Relaxed surfaces of CuZr6Bi6S19Cl5 (Pmn21)

Miller indices refer to the conventional cell with roughly a = 11.4 Å, b = 12.8 Å, c = 12.2 Å. A slab's termination, or an adsorbate's site, needn't be the most stable one. Unless it was free, the lattice is the bulk crystal's, which may come from another functional.

A (011) slab (24 Bi, 20 Cl, 4 Cu, 76 S and 24 Zr atoms), relaxed in r2SCAN+rVV10 with the first 92 atoms held:
148
Lattice="11.4148 0 0 0 17.7121 0 0 0 34.2763" pbc="T T F"
S 1.884 8.328 11.925
S 5.707 8.349 11.949
S 9.531 8.328 11.925
S 0 2.06 12.118
S 3.844 2.053 12.163
S 7.571 2.053 12.163
Zr 5.707 14.149 12.384
Zr 1.899 14.165 12.441
Zr 9.516 14.165 12.441
Zr 3.78 17.449 13.026
Zr 7.635 17.449 13.026
Zr 0 17.487 13.05
S 5.707 11.828 13.168
S 1.827 11.887 13.314
S 9.588 11.887 13.314
S 0 5.722 13.437
S 3.811 5.719 13.437
S 7.604 5.719 13.437
Bi 1.9 2.829 13.954
Bi 5.707 2.841 14.02
Bi 9.514 2.829 13.954
S 0 15.027 14.015
S 3.824 15.004 13.993
S 7.591 15.004 13.993
Zr 1.928 7.234 14.316
Zr 9.487 7.234 14.316
Zr 5.707 7.255 14.354
Cu 0 11.224 14.608
S 1.904 0.325 14.717
S 9.511 0.325 14.717
S 5.707 0.291 14.763
S 0 8.939 14.96
S 3.803 8.891 14.992
S 7.611 8.891 14.992
Cl 0 3.2 15.892
Cl 3.77 3.206 15.921
Cl 7.645 3.206 15.921
Cl 3.834 12.309 16.344
Cl 7.581 12.309 16.344
S 5.707 6.204 16.588
S 1.864 6.25 16.583
S 9.551 6.25 16.583
S 0 12.288 16.567
Bi 1.813 14.139 16.71
Bi 9.602 14.139 16.71
Bi 5.707 14.216 16.814
Cu 5.707 17.531 17.026
Bi 3.807 7.997 17.453
Bi 7.608 7.997 17.453
Bi 0 8.062 17.468
S 0 16.061 17.553
S 3.88 16.204 17.621
S 7.534 16.204 17.621
Cl 1.937 9.942 17.933
Cl 5.707 9.913 17.925
Cl 9.477 9.942 17.933
Cl 1.873 1.495 18.201
Cl 9.541 1.495 18.201
S 5.707 1.719 18.192
S 1.943 13.531 19.272
S 5.707 13.507 19.316
S 9.472 13.531 19.272
S 0 4.4 19.554
S 3.765 4.355 19.576
S 7.65 4.355 19.576
Zr 0 15.155 19.83
Zr 3.808 15.211 19.849
Zr 7.607 15.211 19.849
Bi 3.894 1.764 20.048
Bi 7.521 1.764 20.048
Bi 0 1.864 20.13
S 1.897 7.329 20.311
S 5.707 7.328 20.314
S 9.518 7.329 20.311
S 1.884 16.717 20.769
S 5.707 16.739 20.793
S 9.531 16.717 20.769
S 0 10.45 20.961
S 3.844 10.442 21.007
S 7.571 10.442 21.007
Zr 5.707 4.826 21.227
Zr 1.899 4.842 21.284
Zr 9.516 4.842 21.284
Zr 3.78 8.127 21.87
Zr 7.635 8.127 21.87
Zr 0 8.164 21.893
S 5.707 2.505 22.012
S 1.827 2.565 22.158
S 9.588 2.565 22.158
S 0 14.111 22.281
S 3.811 14.109 22.281
S 7.604 14.109 22.281
S 0 3.749 7.461
Cl 3.854 3.665 7.604
Cl 7.561 3.665 7.604
Bi 1.785 5.46 8.002
Bi 9.63 5.46 8.002
Bi 5.707 5.601 8.109
S 0 7.477 8.658
S 3.864 7.628 8.731
S 7.551 7.628 8.731
Cl 1.869 10.86 9.299
S 5.707 10.903 9.312
Cl 9.546 10.86 9.299
Cu 5.707 8.673 9.656
S 1.921 5.057 10.553
S 5.707 5.05 10.587
S 9.494 5.057 10.553
S 0 13.721 10.706
S 3.773 13.703 10.707
S 7.642 13.703 10.707
Zr 0 6.761 11.016
Zr 3.796 6.81 11.034
Zr 7.619 6.81 11.034
Bi 3.88 11.168 11.181
Bi 7.534 11.168 11.181
Bi 0 11.214 11.277
S 1.898 16.636 11.518
S 5.707 16.646 11.523
S 9.517 16.636 11.518
S 0 5.711 22.806
S 3.815 5.679 22.789
S 7.6 5.679 22.789
Bi 1.908 11.168 22.821
Bi 9.507 11.168 22.821
Bi 5.707 11.122 22.9
Cu 0 1.701 23.097
Zr 1.938 15.593 23.103
Zr 5.707 15.641 23.136
Zr 9.477 15.593 23.103
S 5.707 8.648 23.58
S 1.898 8.701 23.576
S 9.517 8.701 23.576
S 3.798 17.348 23.722
S 7.617 17.348 23.722
S 0 17.322 23.779
Cl 0 11.565 24.792
Cl 3.772 11.558 24.833
Cl 7.642 11.558 24.833
S 1.888 14.73 25.445
S 9.527 14.73 25.445
S 5.707 14.734 25.457
Bi 3.798 16.568 26.15
Bi 7.616 16.568 26.15
Bi 0 16.542 26.234
Cl 1.881 0.764 26.748
Cl 9.533 0.764 26.748
Cl 5.707 0.732 26.795

A (010) slab (12 Bi, 10 Cl, 2 Cu, 38 S and 12 Zr atoms), relaxed in r2SCAN+rVV10:
74
Lattice="11.4148 0 0 0 12.1899 0 0 0 27.9203" pbc="T T F"
S 0 8.4 7.53
S 3.842 8.423 7.564
S 7.573 8.423 7.564
Bi 1.904 10.208 8.323
Bi 9.511 10.208 8.323
Bi 5.707 10.254 8.371
Cl 0 12.095 8.932
Cl 3.777 12.124 8.944
Cl 7.637 12.124 8.944
S 1.894 5.772 9.321
S 5.707 5.774 9.324
S 9.52 5.772 9.321
Zr 0 7.417 9.819
Zr 3.78 7.366 9.827
Zr 7.634 7.366 9.827
S 1.906 9.066 10.615
S 9.509 9.066 10.615
S 5.707 9.058 10.675
S 0 3.179 10.892
S 3.768 3.16 10.949
S 7.647 3.16 10.949
Zr 5.707 4.681 11.736
Zr 1.899 4.735 11.758
Zr 9.515 4.735 11.758
S 5.707 0.317 11.889
Cl 1.875 0.187 12.019
Cl 9.54 0.187 12.019
S 3.822 6.431 12.268
S 7.593 6.431 12.268
S 0 6.465 12.264
Cu 5.707 10.384 12.567
Bi 3.895 1.711 13.133
Bi 7.52 1.711 13.133
Bi 0 1.84 13.111
S 3.879 9.874 13.908
S 7.536 9.874 13.908
S 5.707 3.632 13.963
S 1.829 3.779 14.013
S 9.586 3.779 14.013
S 0 9.727 13.957
Bi 1.813 7.806 14.788
Bi 9.602 7.806 14.788
Bi 5.707 7.935 14.809
Cu 0 4.289 15.353
S 1.886 0.336 15.653
S 9.529 0.336 15.653
S 5.707 0.37 15.657
Cl 3.833 6.282 15.902
Cl 7.582 6.282 15.902
S 0 6.412 16.031
Zr 0 10.776 16.184
Zr 3.808 10.83 16.162
Zr 7.607 10.83 16.162
S 1.94 9.255 16.972
S 5.707 9.274 17.028
S 9.475 9.255 16.972
S 0 2.963 17.246
S 3.802 2.971 17.305
S 7.613 2.971 17.305
Zr 1.927 1.271 18.094
Zr 5.707 1.322 18.101
Zr 9.488 1.271 18.094
S 0 11.869 18.596
S 3.813 11.867 18.599
S 7.602 11.867 18.599
Cl 1.93 6.029 18.976
Cl 5.707 6 18.988
Cl 9.485 6.029 18.976
Bi 0 4.159 19.549
Bi 3.803 4.113 19.597
Bi 7.611 4.113 19.597
S 1.865 2.328 20.356
S 5.707 2.305 20.39
S 9.549 2.328 20.356

A (101) slab (24 Bi, 20 Cl, 4 Cu, 76 S and 24 Zr atoms), relaxed in r2SCAN+rVV10 with the first 54 atoms held:
148
Lattice="12.85 0 0 0 16.7 0 0 0 30.608" pbc="T T F"
S 12.823 1.771 12.901
Bi 0.787 4.423 12.902
S 0.027 10.121 12.901
Bi 12.063 12.773 12.902
Cl 1.863 6.918 13.334
Cl 10.987 15.268 13.334
S 11.14 6.802 13.429
S 1.71 15.152 13.429
Zr 2.197 1.021 13.604
Zr 10.653 9.371 13.604
S 9.438 3.582 13.814
S 3.413 11.932 13.814
S 2.992 3.46 13.981
S 9.858 11.81 13.981
Zr 8.7 6.055 14.068
Zr 4.15 14.405 14.068
S 4.641 0.248 14.328
S 8.209 8.598 14.328
Cl 8.161 0.214 14.359
Cl 4.689 8.564 14.359
Bi 7.096 2.726 14.611
Bi 5.754 11.076 14.611
S 6.427 5.393 14.776
S 6.423 13.743 14.776
S 12.766 4.316 15.834
Bi 0.803 6.991 15.832
S 0.084 12.666 15.834
Bi 12.047 15.341 15.832
Cl 10.987 1.129 16.07
Cl 1.863 9.479 16.07
S 1.71 1.027 16.179
S 11.14 9.377 16.179
Zr 2.17 3.586 16.419
Zr 10.68 11.936 16.419
S 9.494 6.175 16.597
S 3.356 14.525 16.597
S 3.04 6.022 16.74
S 9.81 14.372 16.74
Zr 4.15 0.34 16.882
Zr 8.7 8.69 16.882
Cl 8.176 2.773 17.128
S 4.643 2.853 17.108
Cl 4.674 11.123 17.128
S 8.207 11.203 17.108
Bi 7.132 5.287 17.428
Bi 5.718 13.637 17.428
Cu 11.394 5.214 17.497
S 6.427 7.94 17.497
Cu 1.456 13.564 17.497
S 6.423 16.29 17.497
S 12.766 6.814 18.501
S 0.084 15.164 18.501
Bi 12.063 1.396 18.587
Bi 0.787 9.746 18.587
S 0.067 4.752 7.377
S 12.783 13.102 7.377
Bi 12.244 7.341 7.648
Bi 0.606 15.691 7.648
Cl 1.884 1.505 7.728
Cl 10.966 9.855 7.728
S 11.097 1.662 7.755
S 1.753 10.012 7.755
S 3.194 6.849 8.155
S 9.656 15.199 8.155
Zr 10.829 4.017 8.438
S 9.91 6.459 8.388
Zr 2.021 12.367 8.438
S 2.94 14.809 8.388
Cl 4.628 3.376 8.481
Cl 8.222 11.726 8.481
S 8.35 3.391 8.846
S 4.5 11.741 8.846
Zr 9.006 0.858 8.907
Bi 5.369 5.727 8.88
Zr 3.844 9.208 8.907
Bi 7.481 14.077 8.88
S 6.645 0.231 9.093
Cu 1.427 5.673 9.053
S 6.205 8.581 9.093
Cu 11.423 14.023 9.053
Bi 0.849 1.966 10.2
S 0.095 7.379 10.156
Bi 12.001 10.316 10.2
S 12.755 15.729 10.156
S 2.046 4.199 10.615
S 10.804 12.549 10.615
S 11.196 4.183 10.849
S 1.654 12.533 10.849
Zr 10.62 6.793 10.907
Zr 2.23 15.143 10.907
S 3.036 0.815 11.133
S 9.814 9.165 11.133
S 9.499 0.986 11.286
S 3.352 9.336 11.286
Zr 8.639 3.503 11.386
Cl 4.761 5.833 11.366
Zr 4.211 11.853 11.386
Cl 8.089 14.183 11.366
S 8.205 6.018 11.521
S 4.645 14.368 11.521
Bi 7.029 0.153 11.779
Bi 5.821 8.503 11.779
S 6.36 2.754 11.909
S 6.49 11.104 11.909
S 1.702 3.554 18.97
S 10.839 3.664 19.023
S 11.148 11.904 18.97
S 2.011 12.014 19.023
S 9.762 0.187 19.155
Zr 2.127 6.08 19.162
S 3.088 8.537 19.155
Zr 10.723 14.43 19.162
S 3.383 0.41 19.355
S 9.467 8.76 19.355
S 4.719 5.381 19.587
S 8.131 13.731 19.587
Zr 4.102 2.808 19.7
Zr 8.748 11.158 19.7
Cl 8.232 5.401 19.868
Cl 4.618 13.751 19.868
S 6.535 2.191 20.096
S 6.315 10.541 20.096
Bi 7.165 7.894 20.4
Bi 5.685 16.244 20.4
S 12.605 1.137 21.243
S 0.245 9.487 21.243
Zr 10.295 0.416 21.53
Bi 11.58 3.953 21.491
Zr 2.555 8.766 21.53
Bi 1.271 12.303 21.491
S 1.904 6.23 21.675
Cl 10.877 6.347 21.745
S 10.946 14.58 21.675
Cl 1.973 14.697 21.745
Zr 4.414 5.609 22.004
Zr 8.436 13.959 22.004
S 3.745 3.15 22.17
S 9.105 11.5 22.17
S 9.533 2.645 22.403
S 3.317 10.995 22.403
Bi 6.454 2.634 22.636
S 4.725 7.975 22.598
Bi 6.396 10.984 22.636
S 8.125 16.325 22.598
Cl 8.16 8.31 22.726
Cl 4.69 16.66 22.726
S 6.623 5.142 22.934
S 6.227 13.492 22.934
